Relaxed structures from a DFT study of Ta((CH3)3CN)(N(CH3)2)(NH3) adsorbed on N-terminated ε-TaN(10-11)

They can include metastable forms and reference structures, such as a clean host or a free molecule. Learned potentials proposed many of the starting structures, and made any amorphous part.

A slab (C6H18N87Ta85), relaxed in rev-vdW-DF2 with the first 98 atoms held:
196
Lattice="14.9646 0 0 -5.2147 13.088 0 0 0 27.5" pbc="T T F"
N 11.251 1.442 6
N 1.955 3.312 6
N 7.623 5.182 6
N -1.673 7.051 6
N 3.996 8.921 6
N 9.664 10.791 6
N 0.368 12.661 6
Ta 7.607 0.112 6.553
Ta 13.276 1.981 6.553
Ta 3.98 3.851 6.553
Ta 9.648 5.721 6.553
Ta 0.352 7.59 6.553
Ta 6.02 9.46 6.553
Ta -3.276 11.33 6.553
N 3.023 0.073 6.961
Ta 1.599 1.541 6.961
N 8.692 1.943 6.961
Ta 7.267 3.411 6.961
N -0.604 3.812 6.961
Ta -2.029 5.281 6.961
N 5.064 5.682 6.961
Ta 3.64 7.15 6.961
N 10.732 7.552 6.961
Ta 9.308 9.02 6.961
N 1.436 9.422 6.961
Ta 0.012 10.89 6.961
N 7.105 11.291 6.961
Ta 5.68 12.76 6.961
Ta 4.886 1.101 7.369
Ta 10.555 2.971 7.369
Ta 1.259 4.841 7.369
Ta 6.927 6.711 7.369
Ta -2.369 8.58 7.369
Ta 3.3 10.45 7.369
Ta 8.968 12.32 7.369
N -0.182 1.239 7.922
N 5.487 3.109 7.922
N 11.155 4.979 7.922
N 1.859 6.848 7.922
N 7.527 8.718 7.922
N -1.769 10.588 7.922
N 3.9 12.457 7.922
N 6.716 0.673 8.447
N 12.385 2.542 8.447
N 3.089 4.412 8.447
N 8.757 6.282 8.447
N -0.539 8.151 8.447
N 5.129 10.021 8.447
N -4.167 11.891 8.447
Ta 8.741 1.212 9
Ta -0.555 3.081 9
Ta 5.113 4.951 9
Ta 10.782 6.821 9
Ta 1.486 8.69 9
Ta 7.154 10.56 9
Ta -2.142 12.43 9
Ta 12.029 0.772 9.408
N 4.157 1.173 9.408
Ta 2.733 2.641 9.408
N 9.826 3.043 9.408
Ta 8.401 4.511 9.408
N 0.529 4.912 9.408
Ta -0.895 6.381 9.408
N 6.198 6.782 9.408
Ta 4.773 8.251 9.408
N -3.098 8.652 9.408
Ta 10.442 10.12 9.408
N 2.57 10.521 9.408
Ta 1.146 11.99 9.408
N 8.239 12.391 9.408
Ta 0.352 0.332 9.816
Ta 6.02 2.201 9.816
Ta 11.689 4.071 9.816
Ta 2.393 5.941 9.816
Ta 8.061 7.811 9.816
Ta -1.235 9.68 9.816
Ta 4.433 11.55 9.816
N 10.248 0.469 10.369
N 0.952 2.339 10.369
N 6.62 4.209 10.369
N 12.289 6.078 10.369
N 2.993 7.948 10.369
N 8.661 9.818 10.369
N -0.635 11.688 10.369
N 7.85 1.772 10.894
N -1.446 3.642 10.894
N 4.223 5.512 10.894
N 9.891 7.382 10.894
N 0.595 9.251 10.894
N 6.263 11.121 10.894
N -3.033 12.991 10.894
Ta 4.206 0.442 11.447
Ta 9.875 2.312 11.447
Ta 0.579 4.181 11.447
Ta 6.247 6.051 11.447
Ta -3.049 7.921 11.447
Ta 2.619 9.79 11.447
Ta 8.288 11.66 11.447
N 14.581 0.417 11.815
Ta 2.295 13.084 11.847
Ta 13.159 1.871 11.852
N 5.295 2.265 11.857
Ta 3.88 3.735 11.853
N 10.97 4.133 11.863
Ta 9.555 5.602 11.855
N 1.667 6.003 11.858
Ta 0.255 7.476 11.853
N 7.336 7.873 11.854
Ta 5.923 9.347 11.852
N -1.969 9.755 11.867
Ta -3.385 11.223 11.867
N 3.715 11.621 11.864
Ta 1.496 1.429 12.259
Ta 7.156 3.296 12.268
Ta 12.823 5.176 12.266
Ta 3.526 7.037 12.267
Ta 9.204 8.91 12.265
Ta -0.104 10.782 12.269
Ta 5.573 12.672 12.277
N 11.375 1.571 12.814
N 2.093 3.448 12.796
N 7.765 5.306 12.791
N -1.532 7.193 12.795
N 4.137 9.056 12.796
N 9.793 10.92 12.818
N 0.511 12.792 12.792
N 3.314 0.948 13.347
N 8.979 2.825 13.338
N -0.323 4.715 13.325
N 5.341 6.564 13.333
N 1.714 10.309 13.339
N 7.388 12.173 13.338
N 11.011 8.44 13.364
Ta 5.379 1.597 13.929
Ta 11.078 3.44 13.935
Ta 1.751 5.339 13.935
Ta 7.408 7.191 13.921
Ta -1.892 9.093 13.949
Ta 3.793 10.96 13.938
Ta 9.456 12.807 13.855
Ta -0.712 2.913 14.237
Ta 8.556 1.028 14.262
N 0.76 1.54 14.288
N 6.437 3.418 14.323
Ta 4.939 4.769 14.27
N 12.114 5.279 14.326
Ta 10.61 6.629 14.274
N 2.805 7.158 14.327
Ta 1.308 8.514 14.276
N 8.448 8.992 14.275
Ta 6.987 10.368 14.292
N -0.857 10.933 14.321
Ta -2.369 12.265 14.306
N 4.838 12.778 14.301
Ta 2.68 2.601 14.602
Ta 8.335 4.471 14.594
Ta -0.966 6.357 14.593
Ta 4.697 8.216 14.59
Ta 1.065 11.958 14.594
Ta 12.045 0.635 14.736
Ta 10.303 10.024 14.685
N 6.808 0.692 15.163
N 12.535 2.546 15.151
N 3.188 4.428 15.16
N 8.847 6.302 15.156
N -0.449 8.189 15.161
N 5.224 10.037 15.161
N -4.164 11.987 15.301
H 1.041 1.058 16.51
Ta 9.042 12.077 16.495
N 7.161 12.791 16.548
H 7.849 8.929 16.771
N 9.68 10.026 16.836
H 9.643 0.019 17.104
N 0.284 0.86 17.206
H -0.373 1.653 17.171
H 4.913 11.397 17.184
H 9.261 7.989 17.283
C 8.778 8.977 17.355
H -3.413 10.886 17.431
H 11.307 1.855 17.716
C 4.987 12.366 17.695
C 10.82 10.143 17.782
H -3.619 9.175 17.855
C 6.448 12.795 17.855
H 0.711 0.85 18.139
C 11.721 1.13 18.432
H 8.529 9.172 18.413
H 7.042 10.78 18.461
H 12.756 1.431 18.659
H 4.509 12.291 18.685
H 10.465 10.416 18.797
C 7.152 11.817 18.811
H 8.237 12.054 18.913
H 11.14 1.184 19.366
H 6.74 11.876 19.831

A slab (C6H18N87Ta85), relaxed in rev-vdW-DF2 with the first 98 atoms held:
196
Lattice="14.9646 0 0 -5.2147 13.088 0 0 0 27.5" pbc="T T F"
N 11.251 1.442 6
N 1.955 3.312 6
N 7.623 5.182 6
N -1.673 7.051 6
N 3.996 8.921 6
N 9.664 10.791 6
N 0.368 12.661 6
Ta 7.607 0.112 6.553
Ta 13.276 1.981 6.553
Ta 3.98 3.851 6.553
Ta 9.648 5.721 6.553
Ta 0.352 7.59 6.553
Ta 6.02 9.46 6.553
Ta -3.276 11.33 6.553
N 3.023 0.073 6.961
Ta 1.599 1.541 6.961
N 8.692 1.943 6.961
Ta 7.267 3.411 6.961
N -0.604 3.812 6.961
Ta -2.029 5.281 6.961
N 5.064 5.682 6.961
Ta 3.64 7.15 6.961
N 10.732 7.552 6.961
Ta 9.308 9.02 6.961
N 1.436 9.422 6.961
Ta 0.012 10.89 6.961
N 7.105 11.291 6.961
Ta 5.68 12.76 6.961
Ta 4.886 1.101 7.369
Ta 10.555 2.971 7.369
Ta 1.259 4.841 7.369
Ta 6.927 6.711 7.369
Ta -2.369 8.58 7.369
Ta 3.3 10.45 7.369
Ta 8.968 12.32 7.369
N -0.182 1.239 7.922
N 5.487 3.109 7.922
N 11.155 4.979 7.922
N 1.859 6.848 7.922
N 7.527 8.718 7.922
N -1.769 10.588 7.922
N 3.9 12.457 7.922
N 6.716 0.673 8.447
N 12.385 2.542 8.447
N 3.089 4.412 8.447
N 8.757 6.282 8.447
N -0.539 8.151 8.447
N 5.129 10.021 8.447
N -4.167 11.891 8.447
Ta 8.741 1.212 9
Ta -0.555 3.081 9
Ta 5.113 4.951 9
Ta 10.782 6.821 9
Ta 1.486 8.69 9
Ta 7.154 10.56 9
Ta -2.142 12.43 9
Ta 12.029 0.772 9.408
N 4.157 1.173 9.408
Ta 2.733 2.641 9.408
N 9.826 3.043 9.408
Ta 8.401 4.511 9.408
N 0.529 4.912 9.408
Ta -0.895 6.381 9.408
N 6.198 6.782 9.408
Ta 4.773 8.251 9.408
N -3.098 8.652 9.408
Ta 10.442 10.12 9.408
N 2.57 10.521 9.408
Ta 1.146 11.99 9.408
N 8.239 12.391 9.408
Ta 0.352 0.332 9.816
Ta 6.02 2.201 9.816
Ta 11.689 4.071 9.816
Ta 2.393 5.941 9.816
Ta 8.061 7.811 9.816
Ta -1.235 9.68 9.816
Ta 4.433 11.55 9.816
N 10.248 0.469 10.369
N 0.952 2.339 10.369
N 6.62 4.209 10.369
N 12.289 6.078 10.369
N 2.993 7.948 10.369
N 8.661 9.818 10.369
N -0.635 11.688 10.369
N 7.85 1.772 10.894
N -1.446 3.642 10.894
N 4.223 5.512 10.894
N 9.891 7.382 10.894
N 0.595 9.251 10.894
N 6.263 11.121 10.894
N -3.033 12.991 10.894
Ta 4.206 0.442 11.447
Ta 9.875 2.312 11.447
Ta 0.579 4.181 11.447
Ta 6.247 6.051 11.447
Ta -3.049 7.921 11.447
Ta 2.619 9.79 11.447
Ta 8.288 11.66 11.447
N 14.581 0.417 11.815
Ta 2.295 13.084 11.847
Ta 13.159 1.871 11.852
N 5.295 2.265 11.857
Ta 3.88 3.735 11.853
N 10.97 4.132 11.863
Ta 9.555 5.602 11.855
N 1.667 6.003 11.858
Ta 0.255 7.476 11.853
N 7.336 7.873 11.854
Ta 5.923 9.347 11.853
N -1.969 9.754 11.867
Ta -3.385 11.223 11.867
N 3.715 11.621 11.864
Ta 1.496 1.429 12.259
Ta 7.156 3.296 12.268
Ta 12.823 5.176 12.266
Ta 3.526 7.037 12.266
Ta 9.203 8.91 12.265
Ta -0.104 10.782 12.269
Ta 5.573 12.672 12.277
N 11.375 1.571 12.814
N 2.093 3.448 12.796
N 7.765 5.306 12.791
N -1.533 7.193 12.795
N 4.137 9.056 12.796
N 9.793 10.92 12.818
N 0.511 12.792 12.792
N 3.313 0.948 13.347
N 8.979 2.825 13.338
N -0.323 4.715 13.325
N 5.341 6.564 13.333
N 1.714 10.309 13.339
N 7.388 12.173 13.338
N 11.011 8.44 13.364
Ta 5.378 1.597 13.929
Ta 11.078 3.44 13.935
Ta 1.751 5.339 13.935
Ta 7.408 7.191 13.921
Ta -1.892 9.093 13.949
Ta 3.792 10.96 13.938
Ta 9.456 12.807 13.855
Ta -0.713 2.913 14.237
Ta 8.555 1.028 14.262
N 0.76 1.54 14.288
N 6.437 3.418 14.324
Ta 4.939 4.769 14.27
N 12.114 5.279 14.327
Ta 10.611 6.629 14.274
N 2.805 7.158 14.327
Ta 1.308 8.514 14.276
N 8.448 8.992 14.275
Ta 6.987 10.368 14.292
N -0.857 10.933 14.321
Ta -2.369 12.264 14.306
N 4.838 12.778 14.3
Ta 2.68 2.602 14.602
Ta 8.335 4.471 14.594
Ta -0.966 6.357 14.593
Ta 4.697 8.216 14.59
Ta 1.064 11.958 14.594
Ta 12.044 0.634 14.735
Ta 10.303 10.024 14.685
N 6.808 0.692 15.163
N 12.534 2.545 15.151
N 3.188 4.428 15.16
N 8.847 6.302 15.156
N -0.449 8.189 15.161
N 5.224 10.037 15.16
N -4.164 11.988 15.301
H 1.024 1.073 16.508
Ta 9.042 12.077 16.495
N 7.157 12.782 16.544
H 7.843 8.932 16.769
N 9.677 10.025 16.835
H 4.422 13.059 17.093
N 0.269 0.869 17.204
H -0.397 1.655 17.164
H 4.93 11.358 17.198
H 9.253 7.988 17.28
C 8.773 8.977 17.352
H -3.42 10.889 17.436
H 11.269 1.84 17.696
C 4.989 12.336 17.696
C 10.816 10.141 17.782
H -3.619 9.175 17.85
C 6.445 12.786 17.851
H 0.694 0.867 18.137
C 11.697 1.127 18.416
H 8.525 9.173 18.411
H 7.064 10.786 18.477
H 12.728 1.447 18.638
H 4.511 12.268 18.687
H 10.459 10.407 18.798
C 7.162 11.827 18.817
H 8.244 12.079 18.915
H 11.118 1.179 19.352
H 6.748 11.892 19.835

A slab (C6H18N87Ta85), relaxed in rev-vdW-DF2 with the first 98 atoms held:
196
Lattice="14.9646 0 0 -5.2147 13.088 0 0 0 27.5" pbc="T T F"
N 11.251 1.442 6
N 1.955 3.312 6
N 7.623 5.182 6
N -1.673 7.051 6
N 3.996 8.921 6
N 9.664 10.791 6
N 0.368 12.661 6
Ta 7.607 0.112 6.553
Ta 13.276 1.981 6.553
Ta 3.98 3.851 6.553
Ta 9.648 5.721 6.553
Ta 0.352 7.59 6.553
Ta 6.02 9.46 6.553
Ta -3.276 11.33 6.553
N 3.023 0.073 6.961
Ta 1.599 1.541 6.961
N 8.692 1.943 6.961
Ta 7.267 3.411 6.961
N -0.604 3.812 6.961
Ta -2.029 5.281 6.961
N 5.064 5.682 6.961
Ta 3.64 7.15 6.961
N 10.732 7.552 6.961
Ta 9.308 9.02 6.961
N 1.436 9.422 6.961
Ta 0.012 10.89 6.961
N 7.105 11.291 6.961
Ta 5.68 12.76 6.961
Ta 4.886 1.101 7.369
Ta 10.555 2.971 7.369
Ta 1.259 4.841 7.369
Ta 6.927 6.711 7.369
Ta -2.369 8.58 7.369
Ta 3.3 10.45 7.369
Ta 8.968 12.32 7.369
N -0.182 1.239 7.922
N 5.487 3.109 7.922
N 11.155 4.979 7.922
N 1.859 6.848 7.922
N 7.527 8.718 7.922
N -1.769 10.588 7.922
N 3.9 12.457 7.922
N 6.716 0.673 8.447
N 12.385 2.542 8.447
N 3.089 4.412 8.447
N 8.757 6.282 8.447
N -0.539 8.151 8.447
N 5.129 10.021 8.447
N -4.167 11.891 8.447
Ta 8.741 1.212 9
Ta -0.555 3.081 9
Ta 5.113 4.951 9
Ta 10.782 6.821 9
Ta 1.486 8.69 9
Ta 7.154 10.56 9
Ta -2.142 12.43 9
Ta 12.029 0.772 9.408
N 4.157 1.173 9.408
Ta 2.733 2.641 9.408
N 9.826 3.043 9.408
Ta 8.401 4.511 9.408
N 0.529 4.912 9.408
Ta -0.895 6.381 9.408
N 6.198 6.782 9.408
Ta 4.773 8.251 9.408
N -3.098 8.652 9.408
Ta 10.442 10.12 9.408
N 2.57 10.521 9.408
Ta 1.146 11.99 9.408
N 8.239 12.391 9.408
Ta 0.352 0.332 9.816
Ta 6.02 2.201 9.816
Ta 11.689 4.071 9.816
Ta 2.393 5.941 9.816
Ta 8.061 7.811 9.816
Ta -1.235 9.68 9.816
Ta 4.433 11.55 9.816
N 10.248 0.469 10.369
N 0.952 2.339 10.369
N 6.62 4.209 10.369
N 12.289 6.078 10.369
N 2.993 7.948 10.369
N 8.661 9.818 10.369
N -0.635 11.688 10.369
N 7.85 1.772 10.894
N -1.446 3.642 10.894
N 4.223 5.512 10.894
N 9.891 7.382 10.894
N 0.595 9.251 10.894
N 6.263 11.121 10.894
N -3.033 12.991 10.894
Ta 4.206 0.442 11.447
Ta 9.875 2.312 11.447
Ta 0.579 4.181 11.447
Ta 6.247 6.051 11.447
Ta -3.049 7.921 11.447
Ta 2.619 9.79 11.447
Ta 8.288 11.66 11.447
Ta 0.262 7.476 11.847
N 14.596 0.39 11.86
Ta 13.184 1.864 11.852
N 5.301 2.258 11.854
Ta 3.888 3.732 11.853
N 10.965 4.14 11.86
Ta 9.551 5.612 11.861
N 1.678 6.009 11.861
N 7.326 7.875 11.865
Ta 5.921 9.351 11.859
N -1.968 9.747 11.853
Ta -3.391 11.212 11.854
N 3.705 11.618 11.853
Ta 2.29 13.085 11.853
Ta 1.486 1.431 12.266
Ta 7.156 3.292 12.263
Ta 12.836 5.169 12.264
Ta 3.532 7.055 12.273
Ta 9.195 8.899 12.283
Ta -0.106 10.776 12.266
Ta 5.561 12.662 12.264
N 11.394 1.586 12.792
N 2.097 3.447 12.796
N 7.758 5.303 12.794
N -1.519 7.185 12.786
N 4.139 9.058 12.811
N 9.79 10.906 12.813
N 0.504 12.789 12.795
N 3.297 0.959 13.333
N 8.978 2.835 13.328
N -0.314 4.696 13.337
N 11.028 8.45 13.34
N 1.71 10.316 13.329
N 7.378 12.199 13.316
N 5.33 6.548 13.378
Ta 5.374 1.593 13.935
Ta 11.051 3.481 13.936
Ta 1.756 5.349 13.931
Ta 7.36 7.121 13.92
Ta -1.868 9.067 13.922
Ta 3.776 10.958 13.929
Ta 9.472 12.808 13.937
Ta 4.942 4.722 14.243
Ta 8.549 1.044 14.279
N 0.771 1.549 14.323
Ta -0.732 2.898 14.27
N 6.46 3.385 14.333
N 12.132 5.292 14.324
Ta 10.655 6.658 14.271
N 2.798 7.168 14.297
Ta 1.313 8.526 14.268
N 8.403 9.005 14.319
Ta 6.948 10.443 14.266
N -0.829 10.892 14.327
Ta -2.332 12.241 14.264
N 4.84 12.797 14.321
Ta 11.96 0.742 14.592
Ta 2.663 2.609 14.59
Ta 8.347 4.437 14.589
Ta -0.961 6.353 14.59
Ta 1.058 11.96 14.601
Ta 4.686 8.229 14.66
Ta 10.364 10.009 14.71
N 5.205 10.131 15.138
N 6.795 0.689 15.17
N 12.48 2.569 15.164
N 3.189 4.444 15.157
N -0.437 8.179 15.167
N -4.06 11.917 15.151
N 8.87 6.293 15.297
N 6.539 7.73 15.885
Ta 8.633 8.053 16.201
H 3.948 6.63 16.522
H 4.037 8.447 16.827
H 5.986 5.194 16.889
N 9.822 9.768 16.881
H 8.01 10.895 16.999
C 4.394 7.432 17.142
C 5.929 7.346 17.211
H -3.204 8.95 17.233
H 9.477 11.802 17.414
C 8.986 10.817 17.505
H 10.759 7.077 17.589
C 6.296 5.925 17.657
C 11.067 9.682 17.669
H -3.386 10.661 17.674
H 7.38 5.809 17.803
H 9.627 5.906 17.782
N 9.78 6.92 17.872
H 6.073 9.391 17.948
H 3.94 7.316 18.138
C 6.399 8.385 18.247
H 7.507 8.4 18.353
H 5.79 5.663 18.6
H 8.821 10.595 18.579
H 10.848 9.415 18.726
H 9.71 7.179 18.862
H 6.015 8.156 19.254

A slab (C6H18N87Ta85), relaxed in rev-vdW-DF2 with the first 98 atoms held:
196
Lattice="14.9646 0 0 -5.2147 13.088 0 0 0 27.5" pbc="T T F"
N 11.251 1.442 6
N 1.955 3.312 6
N 7.623 5.182 6
N -1.673 7.051 6
N 3.996 8.921 6
N 9.664 10.791 6
N 0.368 12.661 6
Ta 7.607 0.112 6.553
Ta 13.276 1.981 6.553
Ta 3.98 3.851 6.553
Ta 9.648 5.721 6.553
Ta 0.352 7.59 6.553
Ta 6.02 9.46 6.553
Ta -3.276 11.33 6.553
N 3.023 0.073 6.961
Ta 1.599 1.541 6.961
N 8.692 1.943 6.961
Ta 7.267 3.411 6.961
N -0.604 3.812 6.961
Ta -2.029 5.281 6.961
N 5.064 5.682 6.961
Ta 3.64 7.15 6.961
N 10.732 7.552 6.961
Ta 9.308 9.02 6.961
N 1.436 9.422 6.961
Ta 0.012 10.89 6.961
N 7.105 11.291 6.961
Ta 5.68 12.76 6.961
Ta 4.886 1.101 7.369
Ta 10.555 2.971 7.369
Ta 1.259 4.841 7.369
Ta 6.927 6.711 7.369
Ta -2.369 8.58 7.369
Ta 3.3 10.45 7.369
Ta 8.968 12.32 7.369
N -0.182 1.239 7.922
N 5.487 3.109 7.922
N 11.155 4.979 7.922
N 1.859 6.848 7.922
N 7.527 8.718 7.922
N -1.769 10.588 7.922
N 3.9 12.457 7.922
N 6.716 0.673 8.447
N 12.385 2.542 8.447
N 3.089 4.412 8.447
N 8.757 6.282 8.447
N -0.539 8.151 8.447
N 5.129 10.021 8.447
N -4.167 11.891 8.447
Ta 8.741 1.212 9
Ta -0.555 3.081 9
Ta 5.113 4.951 9
Ta 10.782 6.821 9
Ta 1.486 8.69 9
Ta 7.154 10.56 9
Ta -2.142 12.43 9
Ta 12.029 0.772 9.408
N 4.157 1.173 9.408
Ta 2.733 2.641 9.408
N 9.826 3.043 9.408
Ta 8.401 4.511 9.408
N 0.529 4.912 9.408
Ta -0.895 6.381 9.408
N 6.198 6.782 9.408
Ta 4.773 8.251 9.408
N -3.098 8.652 9.408
Ta 10.442 10.12 9.408
N 2.57 10.521 9.408
Ta 1.146 11.99 9.408
N 8.239 12.391 9.408
Ta 0.352 0.332 9.816
Ta 6.02 2.201 9.816
Ta 11.689 4.071 9.816
Ta 2.393 5.941 9.816
Ta 8.061 7.811 9.816
Ta -1.235 9.68 9.816
Ta 4.433 11.55 9.816
N 10.248 0.469 10.369
N 0.952 2.339 10.369
N 6.62 4.209 10.369
N 12.289 6.078 10.369
N 2.993 7.948 10.369
N 8.661 9.818 10.369
N -0.635 11.688 10.369
N 7.85 1.772 10.894
N -1.446 3.642 10.894
N 4.223 5.512 10.894
N 9.891 7.382 10.894
N 0.595 9.251 10.894
N 6.263 11.121 10.894
N -3.033 12.991 10.894
Ta 4.206 0.442 11.447
Ta 9.875 2.312 11.447
Ta 0.579 4.181 11.447
Ta 6.247 6.051 11.447
Ta -3.049 7.921 11.447
Ta 2.619 9.79 11.447
Ta 8.288 11.66 11.447
Ta -3.373 11.215 11.847
N 3.698 11.636 11.815
Ta 7.491 0.001 11.852
N 14.591 0.395 11.857
Ta 13.176 1.865 11.853
N 5.301 2.263 11.863
Ta 3.886 3.733 11.855
N 10.963 4.134 11.858
Ta 9.552 5.606 11.853
N 1.668 6.004 11.854
Ta 0.255 7.477 11.853
N 7.327 7.885 11.867
Ta 5.912 9.353 11.867
N -1.954 9.751 11.864
Ta 1.488 1.426 12.268
Ta 7.154 3.306 12.266
Ta 12.822 5.168 12.267
Ta 3.535 7.04 12.265
Ta 9.193 8.912 12.269
Ta -0.096 10.802 12.277
Ta 5.578 12.647 12.259
N 11.39 1.578 12.796
N 2.097 3.436 12.791
N 7.764 5.324 12.795
N -1.531 7.187 12.796
N 4.124 9.05 12.817
N 9.807 10.922 12.792
N 0.492 12.789 12.814
N 3.31 0.955 13.338
N 8.973 2.845 13.325
N -0.327 4.695 13.333
N 11.01 8.44 13.339
N 1.719 10.303 13.338
N 7.395 12.166 13.347
N 5.343 6.57 13.364
Ta 5.409 1.571 13.935
Ta 11.047 3.47 13.935
Ta 1.739 5.322 13.921
Ta 7.405 7.223 13.949
Ta -1.876 9.091 13.938
Ta 3.788 10.937 13.855
Ta 9.46 12.815 13.929
Ta 8.583 1.043 14.238
N 0.769 1.549 14.324
Ta -0.729 2.899 14.27
N 6.445 3.409 14.327
Ta 4.942 4.759 14.274
N 12.102 5.288 14.327
Ta 10.605 6.644 14.276
N 2.779 7.122 14.274
Ta 1.319 8.498 14.294
N 8.439 9.063 14.321
Ta 6.926 10.394 14.305
N -0.831 10.908 14.3
Ta -2.328 12.246 14.261
N 4.841 12.758 14.288
Ta 11.976 0.732 14.602
Ta 2.667 2.601 14.594
Ta 8.331 4.487 14.592
Ta -0.971 6.347 14.591
Ta 10.361 10.089 14.594
Ta 4.635 8.153 14.684
Ta 1.161 11.853 14.735
N 6.866 0.676 15.152
N 12.484 2.559 15.16
N 3.179 4.432 15.155
N 8.847 6.319 15.161
N -0.445 8.168 15.162
N -4.075 11.911 15.163
N 5.132 10.118 15.301
Ta 3.369 10.201 16.491
N 1.487 10.912 16.544
H 5.101 12.285 16.509
H 2.191 7.04 16.765
N 4.013 8.152 16.834
H -0.832 9.608 17.121
H -1.234 11.343 17.1
N 4.346 12.079 17.205
H 3.68 12.866 17.171
H 3.607 6.115 17.292
C 3.116 7.099 17.353
H 5.877 9.025 17.434
C -0.716 10.554 17.666
H 5.688 7.31 17.847
C 5.153 8.273 17.78
C 0.764 10.905 17.847
H 0.529 13.073 17.772
H 4.773 12.071 18.137
H 2.86 7.3 18.409
H 1.263 8.847 18.379
C 0.886 12.304 18.472
H -1.202 10.467 18.651
H 1.931 12.538 18.734
H 4.795 8.537 18.796
C 1.413 9.862 18.772
H 2.506 10.048 18.893
H 0.288 12.361 19.395
H 0.991 9.902 19.789
